Relaxed surfaces of LaBi7Se12 (P21/m)

Miller indices refer to the conventional cell with roughly a = 23.6 Å, b = 4.1 Å, c = 11.5 Å, beta = 88.9°. A slab's termination, or an adsorbate's site, needn't be the most stable one. Unless it was free, the lattice is the bulk crystal's, which may come from another functional.

A (31-3) slab (56 Bi, 8 La and 96 Se atoms), relaxed in r2SCAN+rVV10 with the first 64 atoms held:
160
Lattice="16.9257 0 0 8.0784 25.2444 0 0 0 27.3867" pbc="T T F"
Se 6.607 3.568 11.648
Se 8.545 9.709 11.616
Bi 10.912 16.63 11.791
Se 13.976 17.44 11.772
Se 12.093 11.183 11.91
Bi 11.338 8.499 12.029
Se 6.12 18.469 12.092
Se 5.465 7.202 12.241
Se 14.153 7.929 12.232
Bi 15.008 10.603 12.232
La 2.476 6.579 12.277
Se 13.996 24.813 12.326
Se 17.537 9.175 12.421
Se 9.302 0.815 12.515
Se 1.063 1.542 12.506
La 4.052 2.164 12.47
Bi 16.524 23.384 12.515
Bi 12.116 0.245 12.718
Se 8.487 15.519 12.655
Se 19.439 22.805 12.837
Se 17.557 16.547 12.975
Bi 20.621 17.358 12.956
Se 16.847 5.176 13.099
Se 22.988 24.279 13.132
Bi 13.876 4.219 13.279
Bi 14.726 15.375 13.395
Bi 22.348 21.649 13.363
Se 9.127 6.443 13.488
Se 8.157 21.006 13.501
Bi 19.315 11.183 13.727
Se 16.927 12.656 13.683
Se 11.953 14.744 13.683
Se 16.544 20.215 13.704
Se 11.57 22.303 13.704
Bi 9.182 23.777 13.66
Se 11.291 3.272 13.899
Se 20.339 13.953 13.886
Bi 6.149 13.31 14.024
Bi 13.77 19.584 13.991
Bi 6.542 5.496 14.107
Se 3.571 4.539 14.287
Se 5.509 10.681 14.255
Bi 7.876 17.601 14.431
Se 10.94 18.412 14.412
Se 9.057 12.155 14.55
Bi 8.302 9.47 14.669
Se 20.01 19.441 14.731
La 16.366 7.551 14.916
Se 19.355 8.173 14.881
Se 11.117 8.9 14.871
Bi 11.973 11.575 14.872
Se 2.881 0.54 14.966
Se 14.953 2.513 15.146
La 1.016 3.136 15.11
Se 14.501 10.146 15.061
Se 6.266 1.786 15.155
Bi 13.488 24.356 15.155
Se 5.451 16.49 15.295
Bi 9.081 1.216 15.358
Se 16.403 23.776 15.476
Se 14.521 17.519 15.615
Bi 17.585 18.329 15.596
Se 13.811 6.147 15.739
Se 11.874 0.006 15.771
Se 6.046 3.104 7.973
Bi 3.18 2.373 8.337
Se 6.099 10.166 8.337
Se 22.613 18.234 8.302
Se 17.289 1.477 8.583
Se 9.477 12.035 8.655
Bi 20.098 17.657 8.805
Bi 8.601 9.204 8.909
Se 11.631 8.835 9.003
Bi 12.162 11.434 9.191
Se 16.989 16.438 9.189
Se 15.164 10.246 9.282
Se 8.496 6.342 9.383
Bi 14.483 7.613 9.542
Se 17.084 6.728 9.556
Bi 14.011 15.724 9.603
Se 9.149 17.769 9.61
La 5.673 5.496 9.682
Se 3.518 7.922 9.688
Bi 18.05 9.291 9.696
Se 16.769 23.766 9.791
Se 4.143 0.472 9.883
Se 11.457 14.757 9.876
La 7.066 1.152 9.979
Se 20.428 25.232 9.959
Bi 19.648 22.691 10.071
Bi 6.875 16.608 10.183
Se 22.395 21.957 10.166
Se 2.968 4.153 10.381
Se 20.624 15.544 10.357
Bi 23.461 24.476 10.401
Bi 16.807 3.117 10.616
Se 9.1 23.348 10.586
Se 11.162 20.013 10.728
Bi 8.554 20.614 10.734
Bi 5.108 10.021 10.809
Se 19.734 11.656 10.882
Bi 18.021 14.686 10.94
Se 12.1 5.725 11.025
Se 19.567 19.314 10.991
Se 15.038 13.739 11.073
Bi 12.233 22.47 11.068
Se 14.186 2.429 11.187
Se 6.317 12.878 11.236
Bi 8.99 12.454 11.308
Bi 16.848 18.639 11.322
Bi 9.652 4.806 11.402
Se 14.536 21.202 11.497
Se 13.961 13.758 15.889
Bi 10.766 4.909 15.985
Bi 11.649 16.321 16.065
Bi 19.507 22.505 16.079
Se 6.232 7.286 16.2
Se 22.179 22.082 16.15
Bi 16.263 12.489 16.319
Se 13.459 21.22 16.314
Se 8.318 3.99 16.362
Se 8.93 15.645 16.396
Bi 10.475 20.273 16.446
Se 8.763 23.303 16.504
Bi 23.388 24.939 16.578
Bi 19.942 14.346 16.653
Se 17.335 14.946 16.659
Bi 3.611 6.598 16.771
Se 19.397 11.611 16.801
Se 17.45 5.562 17.006
Bi 5.035 10.483 16.986
Se 7.872 19.415 17.03
Se 6.102 13.002 17.221
Bi 21.622 18.352 17.204
Bi 8.848 12.268 17.316
La 13.352 8.563 17.408
Se 8.069 9.727 17.428
Se 16.275 9.243 17.504
Se 17.04 20.203 17.511
Se 11.728 11.194 17.596
Bi 2.368 0.424 17.69
Se 16.9 1.793 17.698
La 14.745 4.219 17.705
Bi 5.935 2.102 17.845
Se 3.335 2.987 17.831
Se 19.347 17.19 17.776
Bi 14.485 19.236 17.784
Se 11.922 3.373 18.004
Se 13.332 24.713 18.105
Se 11.507 18.521 18.198
Bi 16.335 23.525 18.196
Se 8.787 0.88 18.384
Bi 11.817 0.511 18.478
Bi 8.398 17.302 18.582
Se 19.019 22.924 18.732
Se 3.129 8.238 18.804
Bi 17.238 7.342 19.049
Se 22.398 24.794 19.05
Se 5.884 16.725 19.084
Se 14.372 6.611 19.413

A (21-1) slab (42 Bi, 6 La and 72 Se atoms), relaxed in r2SCAN+rVV10 with the first 40 atoms held:
120
Lattice="12.2251 0 0 -2.4417 24.979 0 0 0 26.2455" pbc="T T F"
Se 8.998 1.852 11.536
Bi 7.854 7.534 11.522
Se 7.825 14.464 11.513
Se 2.553 15.371 11.529
Se 3.914 2.97 11.553
Bi 6.792 20.065 11.569
Se 6.669 5.018 11.913
Se 5.373 17.489 11.891
Se 0.245 4.333 12.024
Se 10.51 9.189 11.976
Se 9.253 21.705 11.954
Se -0.845 16.707 12.113
Se 5.219 8.552 12.501
Se 3.874 21.049 12.451
Bi 8.864 12.213 12.66
Bi 4.984 14.11 12.873
La 8.073 24.53 12.88
Bi 6.286 1.329 13.001
Bi 4.172 6.005 12.955
Bi 2.987 18.532 12.956
Bi 1.736 2.374 13.245
Bi 2.593 10.151 13.289
Bi 1.408 22.677 13.29
La 9.733 4.152 13.365
Bi 0.597 14.573 13.373
Bi 8.941 16.47 13.585
Se 0.362 20.13 13.745
Se 1.706 7.633 13.794
Se 6.425 11.976 14.133
Se 5.335 24.349 14.221
Se 8.552 6.978 14.291
Se 7.296 19.493 14.269
Se -1.088 23.664 14.332
Se 0.207 11.193 14.354
Se 4.107 0.733 14.693
Se 11.249 1.851 14.71
Bi 11.013 8.618 14.677
Se 3.028 13.311 14.716
Se 9.981 14.218 14.732
Bi 9.952 21.148 14.724
Se 9.053 13.192 7.748
Se 10.326 0.502 7.848
Se 4.035 14.401 7.931
Se 8.43 3.729 8.041
Bi 9.304 6.436 8.026
Se 5.455 2.033 8.123
Se 6.791 16.137 8.137
Bi 7.97 18.672 8.126
Se 1.565 3.223 8.189
Se -0.626 8.238 8.249
Se -1.952 20.727 8.154
Se 0.495 15.453 8.286
Se 5.539 19.731 8.639
Se 6.909 7.515 8.739
Bi 6.04 4.528 9.127
Bi 10.076 11.152 9.156
Bi 6.565 13.387 9.21
Bi 4.46 17.113 9.235
La 9.285 23.347 9.263
Bi 7.968 0.426 9.414
Bi 3.124 1.476 9.424
Bi 2.092 13.56 9.536
La 11.279 2.823 9.565
Bi 10.522 15.207 9.731
Bi 2.861 21.412 9.935
Bi 4.147 8.767 9.981
Se 1.83 18.94 9.967
Se 3.191 6.319 10.139
Se 7.699 10.826 10.475
Se 6.629 23.119 10.503
Se 10.013 5.744 10.573
Bi -0.96 19.995 10.555
Se 0.356 22.472 10.568
Bi 0.177 7.504 10.674
Se 1.705 9.955 10.659
Se 8.709 18.239 10.667
Se 0.376 0.527 10.996
Se -0.908 12.883 10.969
Se 4.434 12.17 11.073
Se 3.035 24.514 11.1
Se 2.545 4.168 15.146
Se 7.646 3.176 15.249
Se 1.146 16.512 15.172
Se 6.488 15.8 15.276
Se 9.096 10.443 15.578
Se 3.875 18.727 15.586
Bi 5.403 21.178 15.572
Se 11.176 5.563 15.742
Se 5.224 6.21 15.678
Bi 6.54 8.688 15.69
Se 7.793 22.939 15.672
Se 10.106 17.857 15.771
Se 2.389 22.364 16.107
Bi 2.719 7.27 16.311
Se 3.75 9.743 16.279
Bi 1.433 19.916 16.265
Bi 7.283 13.475 16.515
La 8.968 0.88 16.681
Bi 3.488 15.122 16.709
Bi 4.898 2.228 16.821
Bi 0.054 3.277 16.831
La 8.52 5.335 16.983
Bi 1.12 11.57 17.011
Bi -0.984 15.296 17.035
Bi 7.729 17.531 17.089
Bi -0.46 24.154 17.119
Se -1.329 21.168 17.506
Se 0.041 8.951 17.607
Se 5.086 13.23 17.96
Se 6.206 20.444 17.997
Se 6.457 0.48 18.057
Se 2.567 1.671 18.122
Se 7.533 7.955 18.092
Bi 9.835 10.01 18.119
Se -1.211 12.545 18.109
Bi 8.502 22.246 18.219
Se 9.375 24.953 18.204
Se 1.545 14.281 18.314
Se 9.921 3.201 18.398
Se 8.752 15.49 18.498

A (001) slab (14 Bi, 2 La and 24 Se atoms), relaxed in r2SCAN+rVV10 with the first 13 atoms held:
40
Lattice="4.1386 0 0 0 23.6939 0 0 0 26.0067" pbc="T T F"
Se 1.035 13.225 10.866
Se 1.035 5.156 11.634
Se 1.035 17.023 11.767
Bi 3.104 11.863 12.178
Bi 3.104 0.331 12.27
Se 3.104 8.34 12.535
Se 3.104 20.175 12.614
Se 3.104 14.261 13.749
Bi 3.104 17.644 13.833
Se 3.104 2.549 13.89
Bi 3.104 5.771 14.002
Se 1.035 11.059 14.44
Se 1.035 23.03 14.391
Se 1.035 3.331 7.663
Se 1.035 15.163 7.77
Bi 1.035 12.078 8.431
Bi 1.035 0.363 8.576
Se 3.104 6.695 8.638
Se 3.104 18.475 8.76
Se 3.104 10.41 9.205
Bi 3.104 4.151 9.405
Se 3.104 22.393 9.425
Bi 3.104 15.922 9.506
Bi 1.035 7.627 10.576
Bi 1.035 19.5 10.646
Se 1.035 1.716 10.907
Se 1.035 7.322 15.238
Se 1.035 19.149 15.248
Bi 1.035 13.498 15.705
La 1.035 1.836 16.066
La 3.104 21.561 16.166
Bi 3.104 9.943 16.495
Se 3.104 16.294 16.721
Se 3.104 4.456 16.873
Se 3.104 0.453 17.519
Se 3.104 12.4 17.511
Bi 1.035 6.277 17.685
Bi 1.035 18.002 17.673
Se 1.035 20.784 18.198
Se 1.035 9.118 18.32

A (113) slab (56 Bi, 8 La and 96 Se atoms), relaxed in r2SCAN+rVV10 with the first 64 atoms held:
160
Lattice="16.9257 0 0 3.2962 23.8257 0 0 0 27.4453" pbc="T T F"
Se 18.249 19.586 11.534
Se 8.545 3.776 11.558
Se 6.868 21.783 11.663
Se 9.127 0.017 11.789
La 4.313 20.16 11.778
Se 3.037 5.8 11.921
Bi 9.838 22.721 11.925
Se 0.611 2.94 12.044
Bi 13.948 10.201 11.986
Se 11.523 8.822 12.268
Se 17.012 10.936 12.328
Bi 15.008 4.304 12.507
Se 12.093 4.966 12.476
Bi 9.185 6.235 12.516
Bi 2.916 12.173 12.471
Se 5.69 12.866 12.493
Se 6.449 6.873 12.677
Se 14.229 13.665 12.662
Se 14.989 7.672 12.846
Bi 11.494 14.303 12.823
Bi 5.67 16.234 12.832
Bi 17.762 8.365 12.868
Se 8.585 15.572 12.863
Se 3.667 9.602 13.011
Se 9.156 11.716 13.07
Se 3.142 17.598 13.295
Bi 6.731 10.337 13.353
Se 17.641 14.738 13.418
Bi 14.136 21.643 13.414
Se 11.551 20.521 13.549
La 16.366 0.378 13.561
Se 17.107 22.581 13.676
Se 2.429 0.952 13.805
Se 12.134 16.762 13.78
Bi 9.341 18.031 13.946
Bi 15.254 16.078 14.032
Se 6.526 18.632 14.017
Se 11.117 1.607 14.119
Bi 2.389 4.161 14.104
Bi 8.302 2.209 14.189
Se 15.213 19.287 14.331
Se 5.509 3.477 14.355
Se 3.832 21.484 14.459
La 18.202 19.861 14.575
Se 9.388 23.544 14.586
Se 16.927 5.501 14.717
Bi 6.802 22.422 14.722
Se 14.501 2.641 14.841
Bi 10.912 9.902 14.783
Se 8.487 8.523 15.065
Se 13.976 10.637 15.125
Bi 11.973 4.005 15.304
Se 9.057 4.667 15.273
Bi 6.149 5.937 15.313
Bi 16.806 11.874 15.267
Se 2.654 12.567 15.29
Se 3.414 6.574 15.474
Se 11.193 13.366 15.458
Se 11.953 7.373 15.643
Bi 8.458 14.004 15.619
Bi 2.634 15.935 15.628
Bi 14.726 8.066 15.665
Se 5.549 15.273 15.66
Se 17.557 9.303 15.807
Se 17.698 21.445 7.927
Se 8.442 1.757 8.121
Se 6.49 23.117 8.123
Bi 3.305 22.269 8.22
La 5.7 0.791 8.328
Se 0.336 2.084 8.427
Bi 14.629 2.748 8.787
Se 11.664 4.09 8.822
Se 4.47 19.932 8.768
Bi 8.632 4.478 8.875
Se 6.16 5.852 8.921
Se 10.019 21.942 8.936
Se 3.636 3.102 9.122
Se 12.071 0.403 9.159
La 7.414 20.525 9.216
Bi 12.957 23.008 9.282
Se 14.518 9.492 9.456
Se 8.638 13.246 9.536
Se 15.225 5.232 9.635
Bi 17.074 10.525 9.593
Se 3.143 11.156 9.555
Bi 1.219 4.353 9.742
Se 17.14 13.889 9.723
Bi 6.049 12.435 9.812
Se 9.576 7.128 9.945
Bi 12.275 6.374 10.145
Se 1.116 7.998 10.13
Bi 14.584 14.582 10.101
Se 11.563 15.916 10.051
Se 6.727 9.86 10.26
Bi 8.813 16.412 10.286
Bi 4.059 8.799 10.414
Se 6.054 17.778 10.513
Bi 16.987 21.826 10.51
Bi 9.855 10.915 10.567
Se 12.161 12.182 10.609
Se 14.387 20.749 10.56
La 2.492 0.705 10.71
Se 3.719 14.779 10.869
Se 3.197 22.874 10.9
Bi 5.314 4.468 11.023
Se 15.168 17.051 10.992
Bi 11.406 2.301 11.131
Bi 18.361 16.069 11.141
Se 5.482 1.255 11.163
Se 9.566 18.906 11.191
Se 14.213 1.876 11.361
Bi 12.564 18.081 11.376
Se 6.293 11.465 15.938
Se 17.07 17.328 16.13
Se 8.543 20.086 16.053
Bi 11.051 21.224 16.145
La 13.1 0.113 16.213
Se 14.723 14.456 16.255
Se 13.939 22.287 16.304
Bi 4.034 9.951 16.438
Se 16.189 0.665 16.592
Se 9.171 16.47 16.628
Bi 5.16 2.124 16.718
Bi 6.428 17.812 16.704
Se 8.061 1.3 16.815
Se 3.584 18.459 16.851
Se 2.481 3.155 17.105
Bi 16.298 4.288 17.057
Bi 12.534 16.013 17.109
Bi 3.705 22.174 17.146
Se 13.984 5.53 17.238
Se 17.531 21.287 17.177
Se 12.097 19.037 17.322
La 15.051 19.667 17.253
Se 6.299 23.016 17.334
Se 11.683 2.59 17.643
Bi 7.976 9.22 17.638
Bi 13.618 11.462 17.728
Bi 8.947 3.644 17.836
Se 5.6 8.016 17.75
Se 6.111 4.297 18.038
Bi 3.135 5.581 18.019
Se 10.987 10.354 17.964
Se 16.566 12.263 18.017
Bi 5.309 14.004 18.133
Bi 11.701 7.771 18.333
Se 8.166 13.07 18.251
Bi 16.451 15.93 18.441
Se 17.506 6.368 18.477
Bi 17.528 9.749 18.517
Se 2.607 14.983 18.523
Se 9.116 6.915 18.611
Se 14.584 9.105 18.576
Se 3.192 10.906 18.762
Se 14.185 17.222 18.99
Se 11.721 14.304 19.085
Bi 9.237 15.346 19.184
Se 6.191 16.189 19.366
Bi 3.126 17.469 19.384
Se 17.475 18.079 19.796

A (013) slab (56 Bi, 8 La and 96 Se atoms), relaxed in r2SCAN+rVV10 with the first 80 atoms held:
160
Lattice="16.9257 0 0 0.2603 23.6924 0 0 0 25.5969" pbc="T T F"
La 2.476 2.263 10.633
Bi 5.425 6.084 10.725
Bi 13.948 11.865 10.721
Se 5.465 2.862 10.807
Bi 5.67 17.955 10.849
Bi 14.136 23.395 10.789
Se 16.847 0.665 10.939
Se 5.69 14.571 10.91
Se 14.153 3.55 11.041
Bi 11.338 4.155 11.041
Se 17.012 12.635 10.975
Bi 2.916 13.88 10.97
Se 14.229 15.384 10.983
Se 8.585 17.302 10.959
Se 8.545 5.434 11.055
Bi 11.494 16.036 11.068
Se 3.142 19.365 11.148
Se 11.551 22.297 11.056
Se 3.037 7.487 11.176
Se 11.523 10.528 11.165
Se 0.611 4.661 11.636
Se 9.156 13.498 11.62
Se 0.716 16.539 11.608
Se 9.127 1.729 11.729
Bi 9.185 7.99 11.716
Se 12.134 18.592 11.729
Bi 9.341 19.871 11.744
Se 6.526 20.476 11.743
Se 12.093 6.725 11.826
Se 6.449 8.642 11.801
Bi 0.836 10.146 11.814
Se 3.667 11.391 11.81
Se 3.832 23.361 11.846
Bi 15.008 6.071 11.935
Se 14.989 9.455 11.874
Bi 6.542 0.631 11.996
Se 15.213 21.164 11.977
Bi 6.731 12.161 12.063
Bi 15.254 17.942 12.059
La 1.277 21.763 12.152
La 16.366 2.296 13.445
Bi 2.389 6.117 13.538
Bi 10.912 11.898 13.534
Se 2.429 2.895 13.62
Bi 11.101 23.429 13.601
Se 2.654 14.604 13.723
Bi 2.634 17.989 13.662
Se 13.811 0.699 13.751
Se 13.976 12.668 13.787
Bi 16.806 13.914 13.783
Se 11.193 15.418 13.796
Se 5.549 17.335 13.771
Se 11.117 3.583 13.854
Bi 8.302 4.188 13.853
Se 5.509 5.467 13.868
Bi 8.458 16.07 13.881
Se 8.515 22.33 13.868
Se 16.927 7.52 13.989
Se 8.487 10.562 13.977
Se 17.031 19.398 13.961
Se 14.501 4.695 14.449
Se 6.12 13.531 14.432
Se 14.606 16.572 14.421
Se 6.092 1.763 14.541
Bi 6.149 8.023 14.529
Se 9.098 18.625 14.541
Se 9.057 6.758 14.638
Se 3.414 8.675 14.613
Bi 14.726 10.179 14.627
Se 0.631 11.425 14.622
Bi 6.305 19.904 14.556
Se 3.49 20.51 14.556
Bi 11.973 6.104 14.748
Se 11.953 9.488 14.686
Se 0.796 23.394 14.658
Bi 3.506 0.664 14.808
Se 12.177 21.198 14.79
Bi 3.695 12.195 14.876
Bi 12.218 17.976 14.872
La 15.167 21.797 14.964
Se 8.422 2.987 7.847
Se 8.622 14.626 7.959
Se 17.065 15.228 7.981
La 5.614 2.035 8.084
Se 0.239 3.381 8.136
Se 3.119 0.53 8.167
Se 3.117 12.535 8.222
Se 11.534 17.348 8.178
Se 11.622 5.453 8.293
Bi 8.612 5.89 8.306
Se 6.116 7.105 8.329
Se 14.494 10.842 8.296
Bi 0.132 11.874 8.311
Bi 6.047 13.834 8.291
Bi 14.505 16.041 8.334
Bi 8.722 17.987 8.291
Se 14.618 22.497 8.252
Bi 0.273 23.383 8.344
Bi 14.521 4.136 8.399
Se 5.96 19.103 8.382
Se 3.627 4.478 8.835
Se 15.147 18.576 8.936
Se 15.16 6.696 8.995
Se 6.705 11.313 8.992
Se 9.577 20.449 9.032
Se 9.556 8.563 9.059
Se 1.104 9.44 9.143
Se 12.148 13.676 9.124
Se 3.661 16.21 9.117
Bi 1.35 17.467 9.147
Se 6.969 23.28 9.121
Bi 9.626 0.81 9.234
Se 12.08 1.871 9.228
Bi 1.248 5.728 9.15
Bi 9.831 12.432 9.21
Bi 12.502 19.669 9.217
Se 1.421 21.141 9.18
Bi 12.324 7.834 9.297
Bi 4.055 10.288 9.313
La 4.494 21.701 9.458
La 13.149 2.358 16.139
Bi 13.588 13.771 16.284
Bi 5.318 16.225 16.3
Se 16.221 2.919 16.416
Bi 5.14 4.39 16.38
Bi 7.811 11.627 16.387
Bi 16.394 18.332 16.447
Se 5.562 22.189 16.369
Bi 8.016 23.249 16.363
Se 10.674 0.779 16.476
Bi 16.293 6.593 16.45
Se 13.981 7.849 16.48
Se 5.495 10.383 16.473
Se 16.539 14.619 16.454
Se 8.086 15.497 16.538
Se 8.065 3.61 16.565
Se 10.937 12.746 16.605
Se 2.483 17.364 16.602
Se 2.496 5.484 16.661
Se 14.016 19.582 16.762
Se 11.683 4.956 17.215
Bi 3.122 19.923 17.198
Bi 0.444 0.677 17.252
Se 3.024 1.562 17.345
Bi 8.921 6.072 17.306
Bi 3.138 8.018 17.263
Bi 11.596 10.225 17.305
Bi 0.585 12.185 17.286
Se 3.148 13.217 17.301
Se 11.527 16.954 17.268
Bi 9.031 18.17 17.291
Se 6.021 18.607 17.304
Se 6.109 6.712 17.419
Se 14.526 11.525 17.375
Se 14.524 23.53 17.43
Se 0.478 20.679 17.461
La 12.028 22.024 17.513
Se 0.577 8.831 17.616
Se 9.02 9.434 17.638
Se 9.221 21.072 17.75
